Relaxed structures from a DFT study of the reaction TiF4* → TiF3* + F* on Si-terminated C54-TiSi2(111) precovered with 17.6 Ti per nm²

They can include metastable forms and reference structures, such as a clean host or a free molecule. Learned potentials proposed many of the starting structures, and made any amorphous part.

A slab (Si48Ti48, net moment 4.6 μB), relaxed in rev-vdW-DF2 with the first 30 atoms held:
96
Lattice="11.8869 0 0 -3.2621 11.4608 0 0 0 25" pbc="T T F"
Si 0.07 2.651 6
Si 6.014 2.651 6
Si 2.945 6.471 6
Si 8.889 6.471 6
Si -0.123 10.292 6
Si 5.82 10.292 6
Si 3.042 1.896 6.934
Si 8.986 1.896 6.934
Si -0.026 5.716 6.934
Si 5.917 5.716 6.934
Si 2.849 9.536 6.934
Si 8.792 9.536 6.934
Ti 5.072 0.384 7.256
Ti 11.016 0.384 7.256
Ti 2.004 4.204 7.256
Ti 7.947 4.204 7.256
Ti -1.065 8.024 7.256
Ti 4.879 8.024 7.256
Ti -0.968 3.448 8.19
Ti 4.975 3.448 8.19
Ti 1.907 7.269 8.19
Ti 7.85 7.269 8.19
Ti -1.162 11.089 8.19
Ti 4.782 11.089 8.19
Si 1.062 1.936 8.512
Si 7.005 1.936 8.512
Si 3.937 5.757 8.512
Si 9.88 5.757 8.512
Si 0.868 9.577 8.512
Si 6.812 9.577 8.512
Si 4.022 1.173 9.432
Si 9.966 1.173 9.432
Si 0.954 4.993 9.432
Si 6.897 4.993 9.432
Si -2.115 8.814 9.432
Si 3.829 8.813 9.432
Si 2.955 3.419 9.718
Si 8.898 3.419 9.718
Si -0.114 7.239 9.718
Si 5.83 7.239 9.718
Si 2.761 11.059 9.718
Si 8.705 11.059 9.718
Si -0.076 2.703 10.727
Si 5.867 2.703 10.727
Si 2.799 6.524 10.727
Si 8.742 6.523 10.727
Si -0.27 10.344 10.727
Si 5.674 10.344 10.727
Ti 1.969 1.21 11.011
Ti 7.912 1.209 11.011
Ti -1.099 5.03 11.011
Ti 4.844 5.03 11.011
Ti 1.775 8.85 11.011
Ti 7.719 8.85 11.011
Ti 4.935 0.365 11.856
Ti 10.878 0.365 11.857
Ti 1.866 4.186 11.856
Ti 7.809 4.186 11.856
Ti -1.203 8.006 11.856
Ti 4.741 8.006 11.856
Si 4.008 2.712 12.351
Si 9.952 2.713 12.351
Si 0.939 6.533 12.351
Si 6.883 6.532 12.35
Si -2.129 10.353 12.351
Si 3.814 10.353 12.351
Si 0.662 2.088 13.289
Si 6.606 2.087 13.29
Si 3.537 5.908 13.289
Si 9.481 5.908 13.289
Si 0.469 9.728 13.289
Si 6.412 9.728 13.289
Ti 2.79 0.67 13.622
Ti 8.734 0.67 13.622
Ti -0.278 4.491 13.623
Ti 5.665 4.49 13.622
Ti 2.597 8.311 13.622
Ti 8.54 8.311 13.622
Ti 2.591 3.582 14.327
Ti 8.535 3.582 14.326
Ti -0.478 7.402 14.326
Ti 5.466 7.402 14.326
Ti 2.397 11.222 14.327
Ti 8.341 11.222 14.327
Ti 4.64 2.206 14.961
Ti 10.583 2.206 14.96
Ti 1.571 6.026 14.96
Ti 7.514 6.026 14.96
Ti -1.497 9.847 14.96
Ti 4.446 9.846 14.96
Ti 1.459 1.41 15.702
Ti 7.403 1.409 15.702
Ti 4.334 5.231 15.702
Ti 10.277 5.23 15.702
Ti 1.266 9.05 15.702
Ti 7.209 9.05 15.702
